Relaxed structures from a DFT study of interstitial H in amorphous InGaZnO4 (cooled at 3 K/ps)

They can include metastable forms and reference structures, such as a clean host or a free molecule. Learned potentials proposed many of the starting structures, and made any amorphous part.

A periodic cell (Ga24HIn24O96Zn24, charge +1), relaxed in r2SCAN:
169
Lattice="12.7998 0 0 0 12.7998 0 0 0 12.7998" pbc="T T T"
In 1.496 2.544 0.129
O 6.862 11.337 0.118
O 4.141 6.378 0.309
O 1.74 11.724 0.262
O 6.416 8.692 0.412
In 3.438 0.094 0.498
O 9.596 10.452 0.663
O 11.607 12.258 0.742
In 9.953 6.361 0.824
H 3.289 10.553 0.817
O 4.563 3.448 0.901
O 1.838 4.674 0.883
O 11.326 7.79 0.962
Ga 3.512 8.003 0.964
O 1.695 8.055 1.079
O 4.193 10.735 1.146
O 12.548 1.985 1.176
O 9.033 4.523 1.237
O 11.734 4.936 1.285
Ga 3.659 4.968 1.387
O 5.244 0.56 1.462
O 12.653 9.815 1.506
Ga 0.371 11.55 1.485
O 2.456 1.529 1.712
Zn 9.637 12.286 1.681
O 6.475 6.14 1.829
Ga 6.35 11.908 1.82
In 10.794 3.169 1.863
Ga 5.314 2.298 2.136
O 9.957 1.307 2.209
Ga 0.507 5.112 2.219
Ga 7.548 4.756 2.304
In 10.534 9.227 2.328
O 7.047 2.946 2.393
O 8.812 7.922 2.447
Zn 6.764 8.301 2.37
O 4.371 8.204 2.595
O 7.772 12.736 2.626
Ga 0.767 8.581 2.675
O 6.304 10.501 3.026
In 0.9 1.455 3.122
O 3.495 5.163 3.185
O 0.54 6.676 3.158
O 0.381 12.119 3.241
O 10.037 11.081 3.275
O 0.673 3.704 3.426
In 4.146 10.119 3.475
In 8.53 1.787 3.671
O 4.668 2.547 3.812
O 1.993 9.422 3.829
O 3.203 11.915 3.789
O 11.979 8.806 3.852
O 10.123 3.306 4.025
O 7.829 5.048 4.097
In 4.661 6.636 4.101
In 8.068 11.333 4.149
Zn 2.643 3.658 4.203
Zn 8.455 7.054 4.238
Zn 3.961 0.775 4.349
O 6.477 7.739 4.347
O 10.367 6.347 4.414
In 11.223 12.418 4.385
Zn 6.206 3.757 4.481
Ga 11.993 7.068 4.453
O 12.213 1.377 4.604
O 2.272 1.748 4.759
Zn 12.002 3.2 4.847
In 1.529 11.34 5.049
O 9.182 0.17 5.074
O 7.264 2.364 5.249
In 9.529 4.729 5.464
O 5.352 5.148 5.489
Zn 1.849 8.302 5.462
O 8.202 9.807 5.456
O 5.481 0.003 5.6
O 4.668 10.039 5.599
O 3.408 7.24 5.731
O 0.363 7.07 5.897
O 12.238 11.519 5.986
O 2.161 4.199 6.096
In 6.354 8.942 6.063
O 11.955 4.521 6.202
O 8.45 6.474 6.349
Ga 5.973 1.605 6.37
Ga 0.814 5.378 6.456
Zn 4.063 4.278 6.642
O 1.437 9.823 6.584
Ga 4.423 11.609 6.569
O 2.741 12.367 6.618
Zn 6.656 5.851 6.745
Zn 8.709 0.581 6.877
In 2.314 1.67 6.87
O 4.375 2.401 6.855
Zn 12.266 9.701 6.963
Ga 8.999 10.021 7.121
O 10.456 8.996 7.329
O 9.519 4.057 7.535
Ga 3.856 7.259 7.488
O 5.693 7.502 7.488
Zn 9.71 7.21 7.617
Zn 12.063 12.644 7.6
O 7.188 1.428 7.725
O 0.462 1.284 7.802
O 8.597 11.642 7.817
O 7.437 9.359 7.95
Zn 11.537 4.763 8.123
O 10.184 0.992 8.185
O 3.825 5.501 8.16
O 0.697 5.559 8.34
O 4.972 11.119 8.303
O 6.426 4.803 8.387
Zn 1.893 9.865 8.513
Ga 9.896 2.675 8.736
Zn 8.243 4.889 8.847
O 3.111 8.29 8.802
O 0.101 9.038 8.822
O 10.948 6.41 8.894
Zn 6.846 11.06 8.902
O 11.418 11.384 8.917
O 2.335 2.766 9.002
Zn 2.209 4.738 9.094
O 8.457 6.816 9.333
O 4.626 0.822 9.421
Zn 12.774 7.17 9.37
In 6.723 7.991 9.35
O 11.457 3.323 9.51
In 6.654 1.868 9.614
Ga 5.045 5.118 9.602
In 9.588 12.238 9.63
In 0.394 2.146 9.676
Ga 4.016 11.9 9.697
O 2.282 11.339 9.774
O 8.493 3.093 9.912
Ga 11.51 9.759 9.862
Ga 3.629 2.15 10.149
O 7.424 12.529 10.094
O 5.068 3.341 10.227
O 5.463 6.765 10.507
Ga 9.904 6.885 10.56
O 3.195 5.323 10.666
In 3.298 7.454 10.706
O 6.573 9.656 10.693
O 9.701 10.294 10.707
O 11.298 8.093 10.835
O 1.146 7.182 11.148
Zn 1.03 11.832 11.19
O 0.215 0.893 11.328
O 0.692 3.727 11.318
O 10.223 0.053 11.529
Zn 11.631 4.107 11.486
O 12.401 10.422 11.478
O 4.758 11.77 11.465
O 10.173 5.327 11.568
Ga 6.484 12.651 11.676
O 3.038 1.612 11.788
O 6.654 1.672 11.786
O 6.939 4.684 11.944
Zn 1.59 5.415 11.854
In 8.732 3.692 11.97
Zn 5.613 3.298 12.149
O 8.622 7.383 12.076
O 3.809 8.901 12.105
In 8.235 9.466 12.157
Ga 5.33 10.007 12.24
Ga 10.767 11.159 12.165
O 10.525 2.703 12.42
Ga 11.518 1.079 12.514
In 0.018 8.472 12.479
In 6.388 6.61 12.566

A periodic cell (Ga24HIn24O96Zn24, charge +1), relaxed in HSE06:
169
Lattice="12.7998 0 0 0 12.7998 0 0 0 12.7998" pbc="T T T"
In 1.485 2.542 0.129
O 6.857 11.35 0.129
O 4.162 6.385 0.336
O 1.727 11.745 0.281
O 6.443 8.695 0.4
In 3.422 0.101 0.54
In 10.1 6.241 0.67
O 9.596 10.443 0.655
O 11.6 12.258 0.74
H 3.296 10.555 0.791
O 4.58 3.458 0.903
O 1.853 4.663 0.879
O 11.279 7.791 0.967
Ga 3.519 8.006 0.977
O 1.702 8.077 1.085
O 4.182 10.766 1.135
O 12.536 1.978 1.153
O 9.068 4.522 1.211
O 11.77 4.891 1.253
Ga 3.67 4.97 1.389
O 5.233 0.576 1.479
O 12.641 9.804 1.502
Ga 0.354 11.54 1.492
O 2.429 1.538 1.715
Zn 9.637 12.297 1.671
In 10.793 3.148 1.845
O 6.559 6.178 1.811
Ga 6.337 11.919 1.822
O 9.876 1.345 2.141
Ga 5.32 2.317 2.145
Ga 0.529 5.096 2.212
Ga 7.599 4.784 2.299
In 10.51 9.223 2.349
O 7.039 2.987 2.422
Zn 6.74 8.361 2.41
O 4.364 8.223 2.609
O 7.768 12.719 2.635
O 8.714 8.202 2.683
Ga 0.764 8.584 2.679
O 6.266 10.528 3.035
In 0.897 1.442 3.123
O 0.518 6.67 3.121
O 3.5 5.182 3.182
O 0.382 12.112 3.244
O 10.069 11.109 3.262
O 0.68 3.695 3.412
In 4.133 10.129 3.488
In 8.527 1.774 3.672
O 4.645 2.552 3.807
O 11.976 8.791 3.836
O 1.982 9.416 3.842
O 3.184 11.908 3.798
O 10.109 3.31 4.003
O 7.839 5.075 4.093
In 4.618 6.652 4.141
In 8.1 11.29 4.104
Zn 2.653 3.648 4.201
Zn 8.441 7.108 4.289
Zn 3.945 0.775 4.357
O 10.37 6.342 4.417
Ga 11.993 7.057 4.434
O 6.401 7.736 4.414
In 11.227 12.409 4.403
O 12.162 1.388 4.525
Zn 6.219 3.769 4.46
O 2.247 1.737 4.767
Zn 11.994 3.211 4.82
O 9.178 0.154 5.064
In 1.528 11.332 5.058
O 7.25 2.355 5.232
In 9.519 4.736 5.435
O 5.344 5.139 5.483
Zn 1.829 8.309 5.482
O 8.132 9.854 5.488
O 5.444 0.021 5.609
O 4.638 10.055 5.611
O 3.387 7.247 5.77
O 0.369 7.043 5.865
O 12.249 11.547 5.991
O 2.178 4.206 6.087
In 6.308 8.966 6.087
O 11.979 4.504 6.197
O 8.453 6.463 6.349
Ga 5.966 1.611 6.365
Ga 0.825 5.368 6.451
O 1.415 9.834 6.596
Ga 4.41 11.622 6.577
O 2.728 12.366 6.62
Zn 4.071 4.275 6.653
Zn 6.636 5.881 6.727
Zn 8.693 0.551 6.874
In 2.324 1.657 6.867
O 4.365 2.393 6.858
Zn 12.244 9.735 6.99
Ga 8.967 10.019 7.126
O 10.433 9.007 7.284
O 9.533 4.046 7.507
Ga 3.849 7.253 7.52
O 5.678 7.517 7.511
Zn 9.72 7.22 7.597
Zn 12.058 12.659 7.614
O 7.179 1.435 7.718
O 0.487 1.282 7.803
O 8.595 11.632 7.844
O 7.42 9.349 7.959
Zn 11.544 4.762 8.102
O 10.178 0.976 8.179
O 3.834 5.495 8.174
O 0.711 5.559 8.334
O 4.973 11.139 8.305
O 6.429 4.834 8.382
Zn 1.888 9.856 8.528
Ga 9.898 2.665 8.706
Zn 8.25 4.881 8.806
O 3.102 8.277 8.834
O 0.089 9.036 8.831
O 10.955 6.411 8.872
Zn 6.843 11.044 8.927
O 11.421 11.368 8.914
O 2.346 2.76 9.028
Zn 2.22 4.733 9.097
O 8.465 6.816 9.32
Zn 12.784 7.167 9.374
In 6.733 7.975 9.356
O 4.631 0.824 9.455
O 11.477 3.293 9.464
In 6.656 1.847 9.611
Ga 5.059 5.123 9.607
In 9.598 12.22 9.63
In 0.418 2.131 9.667
Ga 4.021 11.899 9.707
O 2.29 11.34 9.782
O 8.5 3.083 9.887
Ga 11.519 9.755 9.886
O 7.437 12.528 10.099
Ga 3.639 2.152 10.178
O 5.076 3.346 10.231
O 5.481 6.759 10.523
Ga 9.913 6.882 10.521
O 3.198 5.343 10.671
In 3.305 7.456 10.732
O 6.611 9.635 10.699
O 9.72 10.276 10.71
O 11.309 8.071 10.841
O 1.148 7.186 11.178
Zn 1.041 11.825 11.206
O 0.207 0.888 11.305
O 0.704 3.713 11.312
Zn 11.626 4.031 11.408
O 4.787 11.745 11.447
O 10.235 0.032 11.516
O 10.191 5.292 11.497
O 12.403 10.408 11.495
Ga 6.49 12.644 11.673
O 3.035 1.606 11.811
O 6.665 1.667 11.772
In 8.728 3.658 11.942
Zn 1.595 5.406 11.853
O 6.967 4.678 11.96
O 8.663 7.359 12.074
O 3.836 8.893 12.12
Zn 5.633 3.3 12.15
In 8.26 9.434 12.166
Ga 5.359 10.003 12.237
Ga 10.767 11.148 12.17
O 10.516 2.685 12.383
Ga 11.52 1.066 12.495
In 0.012 8.466 12.5
In 6.423 6.612 12.577

A periodic cell (Ga24HIn24O96Zn24, charge -1), relaxed in r2SCAN:
169
Lattice="12.7998 0 0 0 12.7998 0 0 0 12.7998" pbc="T T T"
In 1.562 2.422 0.07
O 7.076 11.416 0.062
O 4.113 6.447 0.275
O 1.63 11.841 0.347
O 6.419 8.679 0.481
O 9.636 10.383 0.655
O 11.522 12.276 0.735
O 4.573 3.514 0.836
In 9.853 6.423 0.83
O 1.855 4.653 0.855
O 11.341 7.735 0.994
Ga 3.479 8.069 0.973
O 12.552 1.984 1.148
O 11.776 4.867 1.143
O 1.662 8.067 1.101
O 4.615 10.825 1.224
In 3.342 12.563 1.213
O 9.031 4.544 1.253
Ga 3.664 5.014 1.351
O 5.251 0.608 1.512
O 12.605 9.809 1.54
Ga 0.253 11.557 1.503
Ga 6.287 11.806 1.745
Zn 9.548 12.245 1.651
O 2.454 1.589 1.788
O 6.449 6.114 1.819
In 10.765 3.158 1.865
Ga 5.256 2.345 2.102
O 9.95 1.278 2.195
Ga 0.521 5.105 2.152
O 7.026 2.93 2.326
Ga 7.515 4.732 2.304
In 10.542 9.208 2.342
O 8.829 7.873 2.446
Zn 6.77 8.348 2.405
O 4.323 8.222 2.609
O 7.745 12.665 2.578
Ga 0.749 8.577 2.697
In 0.824 1.519 3.103
O 3.385 5.313 3.124
O 0.487 6.658 3.114
O 6.428 10.417 3.1
O 10.05 11.071 3.265
O 0.325 12.152 3.251
O 0.637 3.741 3.416
In 4.203 10.16 3.398
O 3.154 11.975 3.407
In 8.457 1.739 3.575
O 4.522 2.819 3.702
O 1.973 9.46 3.846
O 11.974 8.783 3.884
O 10.098 3.302 3.995
Zn 2.671 3.696 4.141
O 7.795 5.014 4.108
In 4.627 6.645 4.108
In 8.087 11.31 4.154
Zn 3.875 0.847 4.301
Zn 8.448 7.045 4.254
O 6.462 7.705 4.348
O 10.372 6.314 4.421
In 11.187 12.45 4.381
Zn 6.147 3.721 4.513
Ga 12.002 7.034 4.463
O 12.172 1.413 4.614
H 5.364 0.459 4.689
O 2.217 1.752 4.724
Zn 11.973 3.244 4.836
O 9.17 0.185 5.033
In 1.506 11.34 4.969
O 7.16 2.23 5.121
O 8.269 9.71 5.403
In 9.491 4.71 5.45
O 5.339 5.159 5.505
Zn 1.857 8.355 5.51
O 4.622 10.041 5.51
O 3.395 7.257 5.752
O 0.416 7.049 5.868
In 6.348 8.986 6.007
O 12.237 11.556 5.973
O 2.227 4.177 6.072
O 12.017 4.527 6.212
Ga 5.99 1.329 6.297
O 8.453 6.491 6.336
O 2.878 12.403 6.311
Ga 0.882 5.365 6.445
O 1.455 9.894 6.615
O 6.087 12.271 6.643
Zn 4.141 4.167 6.666
Zn 6.647 5.895 6.739
Ga 4.406 11.464 6.692
Zn 8.742 0.661 6.841
In 2.325 1.678 6.835
O 4.419 2.262 6.766
Zn 12.267 9.793 7.03
Ga 9.004 10 7.082
O 10.468 8.993 7.343
O 9.544 4.086 7.507
Ga 3.871 7.226 7.503
O 5.697 7.555 7.471
O 7.303 1.697 7.63
Zn 9.729 7.209 7.611
Zn 12.035 12.686 7.597
O 8.76 11.68 7.687
O 0.538 1.228 7.83
O 7.366 9.509 7.893
Zn 11.584 4.773 8.129
O 3.877 5.455 8.133
O 10.232 1.014 8.169
O 0.749 5.573 8.327
O 6.463 4.851 8.381
O 4.722 10.82 8.422
Zn 6.736 11.437 8.376
Zn 1.928 9.84 8.568
Ga 9.925 2.7 8.725
Zn 8.277 4.936 8.827
O 3.05 8.193 8.82
O 0.118 9.027 8.837
O 2.362 2.779 8.944
O 10.966 6.416 8.895
O 11.452 11.362 8.892
Zn 2.258 4.739 9.079
O 4.613 0.742 9.348
O 8.463 6.9 9.31
In 6.712 8.123 9.328
Zn 0.009 7.16 9.384
In 6.676 1.888 9.528
O 11.485 3.336 9.47
Ga 5.086 5.121 9.607
In 9.579 12.2 9.577
In 0.41 2.192 9.678
O 2.233 11.343 9.818
Ga 4 11.832 9.79
O 8.525 3.149 9.887
Ga 11.536 9.761 9.882
O 7.405 12.53 9.911
Ga 3.64 2.093 10.103
O 5.083 3.312 10.15
O 5.482 6.788 10.478
Ga 9.908 6.897 10.554
O 3.234 5.315 10.655
O 9.719 10.284 10.684
In 3.335 7.448 10.758
O 6.563 9.561 10.815
O 11.313 8.089 10.852
O 1.159 7.161 11.169
O 0.186 0.915 11.319
O 0.683 3.715 11.333
Zn 1.064 11.883 11.254
O 4.862 11.695 11.429
O 10.209 0.045 11.475
O 12.408 10.427 11.507
O 10.174 5.344 11.574
Ga 6.521 12.603 11.565
O 3.046 1.6 11.717
O 6.688 1.642 11.678
Zn 11.708 4.209 11.836
Zn 1.626 5.374 11.829
In 8.73 3.725 11.936
O 6.912 4.681 11.927
Zn 5.608 3.222 12.093
O 8.616 7.392 12.076
O 3.766 8.954 12.132
Ga 10.747 11.156 12.143
In 8.206 9.492 12.165
Ga 5.309 10.021 12.311
O 10.491 2.703 12.441
Ga 11.486 1.086 12.484
In 0.007 8.456 12.493
In 6.373 6.628 12.559

A periodic cell (Ga24HIn24O96Zn24, charge -1), relaxed in HSE06:
169
Lattice="12.7998 0 0 0 12.7998 0 0 0 12.7998" pbc="T T T"
In 1.548 2.407 0.073
O 7.066 11.416 0.057
O 4.122 6.438 0.294
O 1.626 11.848 0.369
O 6.425 8.676 0.47
O 9.63 10.386 0.649
O 11.514 12.287 0.74
O 4.595 3.516 0.841
In 9.812 6.463 0.831
O 1.866 4.648 0.864
O 11.33 7.733 0.977
Ga 3.479 8.058 0.976
O 12.54 1.988 1.148
O 1.663 8.09 1.097
O 9.046 4.568 1.25
O 11.787 4.846 1.165
O 4.612 10.824 1.22
In 3.328 12.54 1.267
Ga 3.671 5.003 1.359
O 5.232 0.598 1.539
O 12.598 9.809 1.535
Ga 0.239 11.557 1.508
Ga 6.282 11.803 1.738
Zn 9.544 12.262 1.652
O 2.427 1.568 1.788
O 6.502 6.138 1.795
In 10.745 3.16 1.868
Ga 5.249 2.339 2.104
O 9.882 1.318 2.153
Ga 0.533 5.09 2.157
Ga 7.53 4.738 2.3
In 10.549 9.216 2.325
O 7.005 2.951 2.368
O 8.849 7.878 2.448
Zn 6.775 8.324 2.396
O 4.311 8.221 2.617
O 7.736 12.659 2.583
Ga 0.747 8.58 2.691
In 0.813 1.513 3.104
O 3.413 5.312 3.127
O 0.481 6.656 3.091
O 6.43 10.416 3.088
O 10.056 11.075 3.259
O 0.331 12.14 3.259
O 0.649 3.733 3.418
In 4.226 10.152 3.4
O 3.162 11.948 3.418
In 8.449 1.731 3.586
O 4.499 2.799 3.697
O 1.96 9.455 3.849
O 11.964 8.77 3.858
O 10.085 3.308 3.995
Zn 2.663 3.689 4.146
O 7.802 5.02 4.101
In 4.614 6.652 4.128
In 8.092 11.304 4.133
Zn 3.854 0.848 4.307
Zn 8.451 7.034 4.254
O 10.377 6.31 4.449
Ga 12.003 7.029 4.442
O 6.452 7.7 4.355
In 11.19 12.426 4.398
O 12.122 1.413 4.548
Zn 6.142 3.705 4.493
H 5.347 0.45 4.717
O 2.184 1.735 4.744
Zn 11.967 3.243 4.824
O 9.169 0.171 5.028
In 1.509 11.322 4.969
O 7.153 2.216 5.124
In 9.483 4.708 5.446
O 8.243 9.735 5.404
O 5.339 5.146 5.491
Zn 1.848 8.351 5.511
O 4.648 10.051 5.501
O 0.42 7.032 5.837
O 3.41 7.284 5.763
In 6.347 8.982 6.006
O 12.245 11.574 5.98
O 2.235 4.199 6.061
O 12.032 4.506 6.216
Ga 5.98 1.333 6.308
O 8.455 6.473 6.342
O 2.873 12.382 6.307
Ga 0.879 5.361 6.439
O 1.44 9.891 6.613
Zn 4.135 4.167 6.659
Zn 6.636 5.897 6.727
Ga 4.417 11.47 6.68
O 6.087 12.282 6.653
Zn 8.724 0.644 6.844
In 2.329 1.645 6.843
O 4.4 2.255 6.765
Zn 12.253 9.81 7.046
Ga 8.989 10.002 7.077
O 10.454 8.995 7.302
O 9.547 4.072 7.49
Ga 3.882 7.233 7.511
O 5.704 7.562 7.474
O 7.289 1.699 7.642
Zn 9.736 7.213 7.605
Zn 12.035 12.698 7.616
O 8.759 11.67 7.7
O 0.571 1.207 7.864
O 7.362 9.499 7.888
Zn 11.596 4.773 8.129
O 3.89 5.463 8.129
O 10.216 1.005 8.169
O 0.758 5.59 8.315
O 6.47 4.87 8.379
O 4.71 10.837 8.411
Zn 6.732 11.432 8.377
Zn 1.925 9.842 8.567
Ga 9.931 2.696 8.714
Zn 8.286 4.932 8.8
O 3.06 8.197 8.825
O 0.113 9.037 8.845
O 10.968 6.414 8.893
O 11.441 11.351 8.888
O 2.36 2.792 8.952
Zn 2.268 4.75 9.061
O 8.475 6.901 9.313
In 6.731 8.113 9.328
O 4.606 0.751 9.366
O 11.505 3.311 9.423
Zn 0.009 7.166 9.386
In 6.682 1.884 9.538
Ga 5.095 5.131 9.599
In 9.581 12.192 9.579
In 0.423 2.203 9.694
O 2.234 11.343 9.827
Ga 3.995 11.838 9.784
O 8.538 3.151 9.884
Ga 11.546 9.772 9.902
O 7.412 12.524 9.91
Ga 3.646 2.115 10.104
O 5.092 3.326 10.149
O 5.491 6.788 10.478
Ga 9.921 6.901 10.549
O 3.237 5.341 10.641
O 9.726 10.291 10.693
In 3.333 7.457 10.751
O 11.319 8.095 10.846
O 6.58 9.54 10.814
O 1.164 7.163 11.183
O 0.183 0.923 11.321
Zn 1.074 11.888 11.272
O 0.676 3.721 11.351
O 4.872 11.666 11.406
O 10.222 0.044 11.466
O 12.406 10.427 11.523
Ga 6.512 12.586 11.549
O 10.195 5.366 11.583
O 3.025 1.637 11.705
O 6.659 1.62 11.661
Zn 1.652 5.366 11.83
In 8.767 3.769 11.912
Zn 11.729 4.234 11.937
O 6.939 4.683 11.945
Zn 5.632 3.228 12.092
O 8.62 7.406 12.068
O 3.783 8.928 12.134
Ga 10.745 11.162 12.148
In 8.208 9.496 12.16
Ga 5.314 10.011 12.308
O 10.488 2.714 12.435
Ga 11.48 1.096 12.48
In 6.369 6.631 12.549
In 0.004 8.448 12.495

A periodic cell (Ga24HIn24O96Zn24, charge -1), relaxed in r2SCAN:
169
Lattice="12.7998 0 0 0 12.7998 0 0 0 12.7998" pbc="T T T"
In 1.543 2.471 0.115
O 7.001 11.433 0.069
O 4.138 6.503 0.212
O 1.662 11.86 0.323
O 6.432 8.735 0.356
O 9.63 10.438 0.581
O 11.509 12.319 0.711
O 1.83 4.747 0.831
O 4.539 3.554 0.936
In 9.925 6.388 0.853
O 11.372 7.769 0.894
Ga 3.534 8.146 0.909
O 1.716 8.133 1.026
O 12.486 2.072 1.088
O 8.967 4.515 1.218
O 4.584 10.872 1.227
Ga 3.645 5.105 1.302
O 11.664 5.004 1.413
O 12.632 9.842 1.444
Ga 0.247 11.595 1.445
In 3.286 12.586 1.352
O 5.207 0.646 1.57
Zn 9.591 12.327 1.634
In 10.726 3.208 1.803
O 6.488 6.21 1.775
Ga 6.268 11.842 1.768
O 9.696 1.438 1.95
O 2.303 1.572 1.897
Ga 5.114 2.36 2.214
Ga 0.525 5.205 2.168
In 10.561 9.245 2.208
Ga 7.492 4.795 2.284
Zn 6.823 8.342 2.317
O 8.884 7.871 2.372
O 6.835 3.053 2.558
O 4.387 8.238 2.552
Ga 0.811 8.667 2.613
O 7.701 12.696 2.641
O 6.481 10.376 3.018
In 0.539 1.539 3.052
O 3.558 5.292 3.094
O 0.592 6.773 3.123
O 10.041 11.086 3.154
O 0.302 12.125 3.216
O 0.805 3.85 3.398
In 4.3 10.134 3.428
O 3.285 12.01 3.546
In 8.494 1.726 3.617
O 12.007 8.89 3.774
O 2.057 9.508 3.791
O 4.357 2.571 3.881
O 10.198 3.195 4.047
Zn 2.668 3.763 4.094
O 7.929 5.07 4.054
In 4.692 6.692 4.083
In 8.118 11.266 4.113
Zn 8.505 7.05 4.196
O 6.549 7.704 4.306
O 10.411 6.381 4.41
Ga 12.01 7.155 4.364
Zn 6.243 3.788 4.451
Zn 3.848 0.792 4.583
In 11.242 11.991 4.618
Zn 12.112 3.101 4.698
O 9.255 0.163 5.006
In 1.617 11.38 4.955
O 7.289 2.385 5.205
O 2.061 1.672 5.275
H 1.232 1.156 5.425
In 9.615 4.71 5.413
O 5.376 5.15 5.444
Zn 1.859 8.379 5.439
O 8.362 9.724 5.417
O 4.863 10.014 5.512
O 5.579 0.01 5.568
O 3.455 7.381 5.694
O 0.053 12.609 5.773
O 2.286 4.531 5.858
O 0.303 7.185 5.876
In 6.544 8.885 6.046
O 12.039 4.439 6.097
O 10.927 10.614 6.138
Ga 0.824 5.452 6.332
Ga 6.066 1.61 6.352
O 8.497 6.426 6.363
O 3 12.223 6.428
O 1.314 9.909 6.527
Zn 4.047 4.243 6.575
Ga 4.673 11.51 6.562
Zn 6.687 5.799 6.724
Zn 8.792 0.548 6.827
O 4.47 2.395 6.818
Zn 12.21 9.419 6.942
Ga 9.315 10.113 7.013
In 2.687 1.314 7.392
Ga 3.918 7.26 7.445
O 5.756 7.464 7.442
O 9.578 4.036 7.472
Zn 12.318 12.406 7.614
O 7.267 1.452 7.705
Zn 9.625 7.175 7.729
O 8.606 11.64 7.781
O 7.533 9.35 7.885
Zn 11.602 4.742 8.019
O 10.337 8.92 8.021
O 10.236 1.008 8.121
O 3.899 5.496 8.096
O 0.829 0.865 8.228
O 0.711 5.605 8.222
O 5.076 11.106 8.319
O 6.479 4.72 8.358
Zn 1.845 9.793 8.49
Ga 9.966 2.674 8.681
Zn 8.309 4.883 8.783
O 3.148 8.271 8.759
O 0.102 8.95 8.773
O 10.935 6.27 8.945
Zn 6.966 11.018 8.906
O 2.339 2.924 8.998
Zn 2.238 4.862 9.01
O 11.49 11.399 8.964
O 4.04 0.766 9.126
In 6.764 8.039 9.296
O 11.537 3.311 9.429
O 8.426 6.751 9.389
Zn 12.736 7.115 9.384
In 9.636 12.271 9.544
In 6.8 1.986 9.586
Ga 5.092 5.099 9.563
In 0.456 2.159 9.739
Ga 11.334 9.647 9.668
Ga 3.991 11.804 9.686
O 2.298 11.144 9.824
O 8.592 3.143 9.88
O 7.451 12.639 10.019
O 5.111 3.268 10.13
Ga 3.575 2.199 10.177
O 5.5 6.777 10.435
O 3.249 5.339 10.61
Ga 9.89 6.855 10.587
O 6.63 9.681 10.639
O 9.679 10.327 10.65
In 3.357 7.486 10.706
O 11.279 8.069 10.802
O 1.18 7.181 11.1
Zn 1.061 11.8 11.2
O 0.664 3.736 11.33
O 4.898 11.784 11.312
O 10.258 0.08 11.432
O 0.287 0.915 11.407
Zn 11.598 4.114 11.386
O 12.396 10.412 11.427
O 10.152 5.322 11.613
Ga 6.542 12.696 11.626
O 6.698 1.731 11.744
Zn 1.61 5.396 11.777
O 3.205 1.852 11.878
O 6.845 4.651 11.926
In 8.669 3.7 11.972
Zn 5.486 3.218 12.145
O 8.612 7.391 12.075
O 3.829 9.012 12.057
In 8.231 9.502 12.102
Ga 10.778 11.168 12.064
O 10.498 2.736 12.328
Ga 5.329 10.131 12.279
Ga 11.491 1.118 12.448
In 0.024 8.508 12.394
In 6.408 6.643 12.5
